Relaxed structures from a DFT study of F on O's site in amorphous In-Ga-Zn oxide (In:Ga:Zn = 4:2:3)

They can include metastable forms and reference structures, such as a clean host or a free molecule. Learned potentials proposed many of the starting structures, and made any amorphous part.

A periodic cell (FGa16In32O95Zn24, charge +1), relaxed in r2SCAN:
168
Lattice="12.9054 0 0 0 12.9054 0 0 0 12.9054" pbc="T T T"
O 11.16 9.027 0.026
O 11.13 4.059 0.062
Ga 11.397 5.875 0.053
O 11.842 12.005 0.142
O 9.385 1.685 0.174
O 0.232 6.558 0.426
O 8.174 10.188 0.395
O 2.469 4.302 0.582
F 7.437 7.076 0.737
In 9.137 8.305 0.683
In 0.31 8.687 0.725
In 6.193 10.756 0.746
O 6.615 1.048 0.812
In 11.247 1.006 0.864
O 5.101 6.221 0.909
Zn 6.246 2.925 1.002
O 0.511 1.325 1.075
O 10.155 6.566 1.204
O 3.443 1.9 1.313
O 2.347 8.91 1.293
Ga 3.065 0.089 1.354
In 10.823 10.688 1.418
Zn 1.567 2.913 1.524
O 4.542 11.908 1.472
Zn 8.272 0.493 1.553
O 7.922 3.984 1.579
Zn 3.78 5.089 1.809
O 9.881 12.434 2.03
O 12.708 10.128 2.177
In 6.605 5.751 2.333
O 5.309 3.927 2.431
O 9.643 9.254 2.564
O 6.935 11.457 2.636
Zn 0.825 6.096 2.673
O 12.087 5.256 2.798
O 2.699 6.177 2.946
O 11.464 1.678 3.003
Zn 4.28 2.261 3.061
Ga 8.495 3.217 3.129
Zn 2.503 8.312 3.066
O 2.376 12.821 3.066
Ga 5.303 12.142 3.179
In 0.547 0.867 3.328
In 10.245 6.181 3.265
O 8.531 1.391 3.391
O 1.143 2.996 3.425
O 8.189 6.432 3.45
O 0.579 7.852 3.624
In 8.122 10.068 3.681
O 5.494 0.925 3.821
In 11.963 3.531 3.892
Ga 0.007 10.359 3.949
In 10.231 0.151 4.016
O 9.874 4.087 3.987
O 6.47 8.832 3.977
O 12.219 12.114 4.093
O 4.199 11.15 4.228
O 5.513 5.926 4.36
O 7.257 3.407 4.584
Zn 7.072 1.377 4.747
O 3.893 3.241 4.676
Zn 3.558 6.37 4.737
O 3.3 8.324 4.833
Ga 5.505 4.126 4.872
Ga 2.746 12.245 4.857
O 9.086 11.45 4.967
In 7.193 7.197 5.12
O 11.794 9.439 5.089
O 11.029 6.597 5.233
Ga 12.489 7.717 5.157
O 1.415 10.818 5.199
In 5.008 9.529 5.274
O 1.328 0.837 5.351
In 1.972 3.443 5.477
Zn 8.858 4.071 5.728
O 12.81 3.703 5.778
O 10.886 0.699 5.924
O 8.614 8.605 5.988
O 2.548 5.446 6.083
In 12.686 12.47 6.24
In 10.165 10.055 6.303
O 8.239 5.742 6.377
O 6.412 10.851 6.359
O 3.616 12.828 6.368
In 2.191 9.294 6.523
O 7.95 1.14 6.612
Zn 7.888 12.069 6.557
O 5.79 4.044 6.704
O 0.716 7.762 6.684
O 9.992 3.202 6.984
In 9.839 6.866 7.025
O 6.172 7.638 6.969
O 4.031 9.868 7.102
Ga 9.824 1.405 7.209
Zn 2.37 1.037 7.32
Zn 4.787 11.662 7.295
Ga 1.727 6.317 7.474
O 11.594 11.115 7.462
Zn 6.972 2.583 7.571
O 2.518 3.009 7.611
In 11.883 3.892 7.591
In 7.264 9.353 7.642
O 10.687 8.507 7.725
O 8.781 10.881 7.842
Zn 4.299 3.655 7.95
In 6.653 5.723 7.891
O 0.748 0.047 7.984
O 0.581 5.197 8.396
O 10.832 5.555 8.518
In 12.345 9.333 8.493
O 1.422 9.939 8.492
O 7.775 3.968 8.746
O 2.818 7.17 8.692
O 10.363 0.713 8.83
O 5.469 2.223 8.79
Zn 10.23 11.538 9.044
O 5.458 12.063 9.042
O 12.559 2.669 9.15
O 8.124 6.79 9.097
O 2.949 0.68 9.215
O 5.201 4.953 9.197
Zn 12.36 0.74 9.311
In 1.973 11.788 9.418
Ga 4.714 0.731 9.562
In 1.57 3.319 9.572
Ga 12.276 6.035 9.732
O 0.042 7.728 9.842
O 6.833 9.499 9.769
In 9.236 5.087 9.94
Zn 3.96 6.155 10.005
In 2.03 8.568 10.136
O 11.241 10.063 10.136
In 6.496 3.423 10.365
Ga 7.314 7.785 10.44
Zn 5.212 10.633 10.361
O 10.121 3.278 10.522
O 3.271 10.396 10.505
O 0.394 12.435 10.632
O 2.937 4.449 10.674
O 7.475 1.587 10.813
O 9.476 12.068 10.809
In 9.55 1.238 10.882
O 0.096 4.709 10.953
Zn 10.815 8.378 11.023
O 10.875 6.379 11.147
O 5.8 7.025 11.108
In 8.232 10.562 11.222
Ga 11.786 3.31 11.328
O 4.718 1.148 11.38
O 1.692 2.141 11.447
O 8.788 8.443 11.372
O 2.963 7.189 11.524
Zn 12.296 10.938 11.519
O 7.942 4.713 11.608
O 11.874 1.505 11.68
O 6.431 11.688 11.729
O 0.983 9.628 11.828
Ga 6.394 0.628 11.947
Ga 0.789 0.645 12.135
In 3.546 2.82 12.133
In 1.7 5.603 12.072
O 5.48 3.701 12.241
Zn 6.31 5.57 12.307
Zn 4.563 7.692 12.651
O 4.823 9.564 12.669
In 2.843 10.346 12.689
O 2.181 12.338 12.819
Zn 9.149 3.68 12.854

A periodic cell (FGa16In32O95Zn24, charge +1), relaxed in HSE06:
168
Lattice="12.9054 0 0 0 12.9054 0 0 0 12.9054" pbc="T T T"
Ga 11.391 5.908 0.05
O 11.15 9.042 0.024
O 11.115 4.097 0.063
O 11.814 12.002 0.139
O 9.427 1.682 0.163
O 0.23 6.572 0.415
O 8.098 10.153 0.381
O 2.466 4.309 0.574
F 7.49 7.024 0.747
In 9.133 8.319 0.679
In 0.297 8.696 0.712
In 6.15 10.769 0.741
O 6.64 1.066 0.795
In 11.275 0.995 0.862
O 5.132 6.239 0.926
Zn 6.244 2.938 0.993
O 0.525 1.321 1.073
O 10.191 6.614 1.231
O 3.443 1.909 1.315
O 2.31 8.938 1.29
Ga 3.05 0.102 1.355
In 10.831 10.693 1.424
Zn 8.305 0.534 1.534
Zn 1.587 2.908 1.545
O 4.542 11.951 1.472
O 7.928 3.976 1.594
Zn 3.785 5.114 1.794
O 9.887 12.434 2.035
O 12.69 10.114 2.178
O 5.311 3.937 2.422
In 6.609 5.744 2.356
O 9.617 9.294 2.533
O 6.896 11.442 2.628
Zn 0.813 6.116 2.679
O 12.091 5.239 2.817
O 2.696 6.183 2.943
O 11.484 1.67 3.007
Zn 4.293 2.277 3.072
Ga 8.498 3.219 3.145
Zn 2.489 8.315 3.057
O 2.37 12.828 3.066
Ga 5.289 12.165 3.175
In 0.55 0.862 3.343
In 10.248 6.154 3.27
O 8.547 1.395 3.393
O 1.154 2.981 3.446
O 8.193 6.41 3.473
O 0.572 7.856 3.633
In 8.11 10.098 3.645
O 5.5 0.934 3.828
In 11.979 3.519 3.897
Ga 12.899 10.352 3.946
In 10.237 0.14 4.012
O 9.888 4.073 3.99
O 6.508 8.839 4.026
O 12.215 12.107 4.091
O 4.197 11.162 4.221
O 5.531 5.924 4.373
O 7.261 3.406 4.591
Zn 7.087 1.383 4.745
O 3.897 3.269 4.683
Zn 3.566 6.386 4.729
O 3.319 8.337 4.813
Ga 5.515 4.133 4.896
Ga 2.726 12.233 4.856
O 9.084 11.427 4.958
In 7.21 7.193 5.144
O 11.773 9.434 5.072
O 11.025 6.599 5.226
Ga 12.48 7.723 5.162
O 1.415 10.788 5.174
In 5.006 9.55 5.252
O 1.305 0.786 5.353
In 1.985 3.488 5.487
Zn 8.88 4.074 5.732
O 12.822 3.704 5.777
O 10.87 0.676 5.921
O 2.556 5.465 6.089
O 8.625 8.565 6.053
In 12.665 12.46 6.24
In 10.161 10.028 6.303
O 8.254 5.732 6.398
O 6.409 10.839 6.373
O 3.6 12.817 6.359
In 2.193 9.293 6.502
O 7.955 1.126 6.621
Zn 7.899 12.044 6.556
O 5.805 4.035 6.718
O 0.741 7.763 6.657
O 10.015 3.188 6.981
In 9.85 6.861 7.027
O 6.195 7.608 6.995
O 4.027 9.855 7.074
Ga 9.828 1.397 7.21
Zn 2.35 1.025 7.315
Zn 4.774 11.655 7.288
O 11.584 11.101 7.442
Ga 1.723 6.329 7.475
Zn 6.968 2.561 7.59
O 2.521 3.008 7.61
In 11.892 3.896 7.585
In 7.252 9.341 7.639
O 10.753 8.477 7.688
O 8.783 10.849 7.833
In 6.67 5.707 7.906
O 0.735 0.019 7.978
Zn 4.31 3.647 7.959
O 0.573 5.209 8.39
O 10.828 5.542 8.523
In 12.348 9.353 8.5
O 1.422 9.932 8.483
O 2.81 7.168 8.7
O 10.364 0.706 8.833
O 5.467 2.217 8.807
O 7.777 3.95 8.758
Zn 10.207 11.531 9.041
O 5.443 12.067 9.037
O 12.583 2.669 9.11
O 8.127 6.761 9.128
O 2.946 0.64 9.198
O 5.215 4.952 9.207
Zn 12.369 0.75 9.303
In 1.955 11.774 9.413
Ga 4.698 0.728 9.565
In 1.562 3.338 9.566
Ga 12.268 6.042 9.729
O 0.044 7.73 9.826
O 6.832 9.493 9.764
In 9.237 5.061 9.937
Zn 3.951 6.147 9.996
In 2.024 8.561 10.131
O 11.244 10.079 10.126
Zn 5.196 10.637 10.341
In 6.497 3.417 10.369
Ga 7.323 7.787 10.441
O 10.134 3.264 10.52
O 3.252 10.385 10.501
O 0.403 12.447 10.636
O 2.92 4.456 10.669
O 7.478 1.591 10.823
O 9.425 12.07 10.796
In 9.543 1.234 10.877
O 0.089 4.712 10.95
Zn 10.803 8.397 11.022
O 10.879 6.393 11.146
O 5.816 7.035 11.125
In 8.197 10.567 11.235
O 4.717 1.167 11.373
O 1.723 2.146 11.423
Ga 11.775 3.328 11.358
O 8.787 8.463 11.37
O 2.95 7.184 11.524
Zn 12.302 10.952 11.515
O 7.946 4.693 11.601
O 11.907 1.529 11.694
O 6.403 11.694 11.729
O 0.971 9.624 11.819
Ga 6.384 0.633 11.943
Ga 0.814 0.67 12.121
In 3.547 2.837 12.132
In 1.692 5.603 12.07
O 5.475 3.71 12.229
Zn 6.325 5.574 12.311
Zn 4.568 7.693 12.638
O 4.778 9.572 12.703
In 2.813 10.345 12.679
O 2.18 12.338 12.821
Zn 9.148 3.68 12.867

A periodic cell (FGa16In32O95Zn24, charge -1), relaxed in r2SCAN:
168
Lattice="12.9054 0 0 0 12.9054 0 0 0 12.9054" pbc="T T T"
O 11.146 4.03 0.031
Ga 11.457 5.843 0.015
O 9.391 1.634 0.102
O 11.95 12.08 0.107
O 0.294 6.533 0.441
F 7.736 6.902 0.394
O 8.513 10.357 0.358
In 9.266 8.363 0.612
O 2.592 4.328 0.67
In 0.313 8.677 0.769
In 6.316 10.432 0.828
O 6.6 1.119 0.897
In 11.245 1.079 0.871
O 5.153 6.408 0.934
O 0.49 1.35 1.147
Zn 6.283 3.046 1.145
O 10.313 6.663 1.179
O 2.362 8.937 1.298
In 10.774 10.767 1.323
O 3.431 1.823 1.378
Ga 3.143 12.901 1.404
Zn 1.623 2.92 1.549
O 8.028 3.872 1.505
O 4.614 11.796 1.475
Zn 8.262 0.51 1.572
Zn 3.998 5.17 1.93
O 9.941 12.532 2.008
In 6.464 7.64 2.081
O 12.667 10.183 2.139
O 5.244 3.815 2.628
Zn 0.848 6.081 2.622
O 9.699 9.284 2.552
O 7.033 11.403 2.688
O 12.067 5.326 2.852
O 11.456 1.749 3.039
O 2.721 6.206 2.951
Ga 8.467 3.282 3.119
Zn 2.51 8.306 3.065
O 2.378 12.795 3.095
Zn 4.239 2.172 3.155
In 10.146 6.252 3.217
Ga 5.381 12.054 3.174
In 0.557 0.91 3.336
O 8.104 6.757 3.271
O 8.544 1.429 3.41
O 1.128 3.043 3.434
O 0.564 7.878 3.548
In 8.179 9.97 3.773
O 5.472 0.825 3.891
In 11.927 3.599 3.918
Ga 12.885 10.411 3.906
In 10.229 0.205 4.013
O 9.828 4.192 3.99
O 6.361 8.807 4.015
O 12.223 12.166 4.091
O 4.226 11.115 4.248
O 5.409 6.001 4.518
O 7.277 3.414 4.596
Zn 7.063 1.398 4.715
Ga 5.495 4.16 4.685
O 3.884 3.162 4.799
Zn 3.525 6.396 4.795
O 3.233 8.354 4.866
Ga 2.772 12.198 4.854
O 11.78 9.471 5.046
O 9.087 11.516 4.959
In 7.166 7.116 5.108
Ga 12.461 7.742 5.067
O 10.994 6.644 5.199
O 1.39 10.829 5.178
O 1.348 0.852 5.36
In 4.968 9.506 5.369
In 1.945 3.468 5.46
Zn 8.845 4.046 5.743
O 12.779 3.653 5.811
O 8.543 8.769 5.762
O 10.898 0.731 5.928
O 2.404 5.481 6.044
In 12.69 12.503 6.234
In 10.149 10.094 6.251
O 8.272 5.762 6.359
O 6.368 10.872 6.431
In 2.133 9.313 6.521
Zn 7.864 12.088 6.514
O 3.537 12.688 6.462
O 7.952 1.158 6.626
O 5.813 4.052 6.628
O 0.613 7.805 6.657
O 10.016 3.227 7.004
In 9.904 6.803 7.035
O 6.239 7.663 6.99
Zn 2.361 1.06 7.241
Ga 9.815 1.428 7.199
O 3.985 9.806 7.175
Ga 1.615 6.337 7.448
O 11.594 11.122 7.412
Zn 4.757 11.586 7.418
Zn 6.93 2.605 7.541
O 2.52 3.008 7.58
In 7.309 9.368 7.643
In 11.931 3.849 7.667
O 10.543 8.548 7.711
Zn 4.317 3.649 7.829
O 8.782 10.918 7.814
In 6.646 5.711 7.881
O 0.736 0.098 7.996
O 0.494 5.25 8.38
In 12.295 9.309 8.41
O 1.357 9.964 8.45
O 10.812 5.538 8.531
O 2.74 7.176 8.641
O 7.741 3.956 8.747
O 10.389 0.745 8.809
O 5.445 2.222 8.801
Zn 10.253 11.559 9.001
O 5.154 4.944 9.141
O 8.139 6.773 9.08
O 12.669 2.664 9.248
O 5.305 12.041 9.185
O 2.884 0.854 9.271
Zn 12.332 0.731 9.39
In 1.964 11.831 9.37
Ga 4.682 0.771 9.637
In 1.794 2.882 9.646
Ga 12.28 6.027 9.752
O 12.88 7.758 9.806
O 6.844 9.509 9.767
In 9.225 5.062 9.937
Zn 3.834 6.052 9.908
In 1.979 8.582 10.099
O 11.262 10.093 10.079
O 10.185 3.261 10.432
In 6.468 3.424 10.4
Ga 7.351 7.788 10.432
O 3.174 10.433 10.437
Zn 5.188 10.587 10.53
O 0.424 12.418 10.643
O 2.94 4.308 10.686
O 9.501 12.106 10.736
O 7.416 1.549 10.838
In 9.51 1.264 10.855
O 0.08 4.77 11.023
Zn 10.856 8.389 10.963
O 10.868 6.389 11.144
O 5.895 6.943 11.106
In 8.258 10.614 11.192
Ga 11.842 3.294 11.274
O 8.832 8.508 11.31
O 2.94 7.12 11.417
O 4.718 1.128 11.456
Zn 12.316 10.896 11.509
O 1.724 2.055 11.634
O 7.957 4.619 11.57
O 11.906 1.503 11.676
O 0.983 9.575 11.833
O 6.487 11.653 11.88
Ga 6.393 0.599 12.066
In 1.75 5.513 12.091
Ga 0.74 0.541 12.247
In 3.598 2.793 12.277
O 5.498 3.731 12.321
Zn 4.57 7.675 12.433
O 4.808 9.586 12.379
Zn 6.422 5.548 12.462
In 2.834 10.325 12.653
Zn 9.172 3.641 12.858
O 11.244 9.096 12.85
O 2.173 12.285 12.903

A periodic cell (FGa16In32O95Zn24, charge -1), relaxed in HSE06:
168
Lattice="12.9054 0 0 0 12.9054 0 0 0 12.9054" pbc="T T T"
O 11.142 4.068 0.029
Ga 11.452 5.875 0.017
O 2.176 12.281 0.003
O 9.439 1.631 0.085
O 11.899 12.058 0.1
O 0.294 6.547 0.437
F 7.781 6.863 0.407
O 8.514 10.368 0.352
In 9.26 8.374 0.617
O 2.586 4.332 0.658
In 0.292 8.695 0.759
In 6.311 10.42 0.843
In 11.276 1.05 0.864
O 6.624 1.129 0.885
O 5.171 6.434 0.95
O 0.504 1.334 1.148
Zn 6.284 3.054 1.15
O 10.337 6.699 1.205
O 2.324 8.969 1.294
In 10.741 10.767 1.321
Ga 3.143 -0.001 1.406
O 3.439 1.826 1.376
Zn 8.306 0.572 1.548
O 8.041 3.844 1.514
O 4.624 11.822 1.477
Zn 1.645 2.908 1.564
Zn 4.007 5.189 1.926
O 9.954 12.546 2.013
In 6.5 7.661 2.071
O 12.626 10.174 2.138
O 9.665 9.306 2.541
O 5.242 3.821 2.635
Zn 0.833 6.1 2.604
O 7.005 11.363 2.711
O 12.066 5.313 2.869
O 2.717 6.21 2.948
O 11.478 1.747 3.042
Ga 8.476 3.289 3.135
Zn 2.489 8.302 3.051
O 2.38 12.816 3.097
Zn 4.25 2.178 3.166
In 10.146 6.239 3.223
Ga 5.379 12.071 3.171
In 0.56 0.909 3.347
O 8.109 6.757 3.292
O 8.565 1.44 3.416
O 1.141 3.029 3.449
O 0.549 7.876 3.541
In 8.164 9.962 3.785
O 5.489 0.833 3.894
In 11.942 3.591 3.918
Ga 12.864 10.414 3.897
In 10.236 0.203 4.01
O 9.842 4.189 3.994
O 6.348 8.783 4.03
O 12.221 12.169 4.094
O 4.214 11.141 4.239
O 7.286 3.418 4.603
O 5.415 5.99 4.569
Zn 7.082 1.408 4.713
Ga 5.501 4.159 4.706
O 3.884 3.174 4.809
Zn 3.527 6.413 4.789
O 3.231 8.369 4.846
O 9.093 11.514 4.95
Ga 2.747 12.197 4.856
O 11.767 9.469 5.032
In 7.165 7.116 5.124
Ga 12.457 7.75 5.061
O 10.994 6.651 5.196
O 1.385 10.809 5.152
In 4.95 9.536 5.327
O 1.331 0.81 5.363
In 1.957 3.503 5.467
Zn 8.863 4.055 5.748
O 8.521 8.797 5.737
O 12.793 3.648 5.808
O 10.89 0.722 5.925
O 2.408 5.495 6.05
In 10.141 10.076 6.237
In 12.67 12.497 6.236
O 8.293 5.769 6.372
O 6.356 10.87 6.431
In 2.129 9.321 6.5
Zn 7.875 12.069 6.501
O 3.515 12.668 6.466
O 7.96 1.147 6.636
O 5.836 4.031 6.644
O 0.63 7.812 6.631
O 10.041 3.22 7.001
In 9.936 6.776 7.043
O 6.288 7.634 7.028
O 3.983 9.784 7.139
Zn 2.341 1.047 7.237
Ga 9.822 1.427 7.199
Ga 1.607 6.352 7.442
O 11.58 11.107 7.389
Zn 4.742 11.568 7.417
Zn 6.925 2.577 7.566
O 2.53 3 7.579
In 7.289 9.373 7.631
In 11.949 3.847 7.663
O 10.564 8.529 7.677
Zn 4.334 3.641 7.84
O 8.777 10.889 7.797
In 6.671 5.691 7.897
O 0.721 0.073 7.995
O 0.47 5.275 8.358
In 12.284 9.322 8.408
O 1.347 9.96 8.433
O 10.806 5.517 8.542
O 2.725 7.172 8.649
O 10.394 0.744 8.809
O 5.441 2.212 8.828
O 7.746 3.932 8.762
Zn 10.229 11.553 8.986
O 5.169 4.946 9.148
O 8.148 6.735 9.118
O 12.698 2.669 9.223
O 5.266 12.033 9.192
O 2.868 0.839 9.269
Zn 12.339 0.747 9.391
In 1.944 11.82 9.366
Ga 4.66 0.764 9.648
In 1.808 2.869 9.644
Ga 12.274 6.032 9.751
O 12.873 7.764 9.78
O 6.851 9.506 9.758
In 9.226 5.034 9.942
Zn 3.818 6.039 9.895
In 1.965 8.575 10.091
O 11.259 10.104 10.066
O 10.197 3.243 10.444
In 6.474 3.413 10.411
Ga 7.36 7.791 10.427
O 3.144 10.421 10.426
Zn 5.173 10.581 10.54
O 2.928 4.306 10.677
O 9.447 12.112 10.701
O 0.434 12.431 10.652
In 9.496 1.259 10.847
O 7.415 1.547 10.853
O 0.081 4.775 11.016
Zn 10.842 8.404 10.966
O 10.877 6.401 11.145
O 5.911 6.962 11.123
In 8.24 10.617 11.204
Ga 11.839 3.31 11.303
O 8.823 8.523 11.319
O 2.927 7.115 11.415
O 4.719 1.14 11.459
Zn 12.316 10.907 11.503
O 1.766 2.06 11.627
O 7.961 4.598 11.566
O 11.958 1.526 11.694
O 0.969 9.569 11.822
O 6.477 11.646 11.892
Ga 6.383 0.591 12.069
In 1.744 5.512 12.086
Ga 0.778 0.57 12.235
In 3.61 2.809 12.282
O 5.5 3.74 12.317
Zn 4.569 7.681 12.427
O 4.776 9.602 12.39
Zn 6.431 5.562 12.456
In 2.807 10.322 12.638
O 11.231 9.095 12.85
Zn 9.181 3.638 12.864
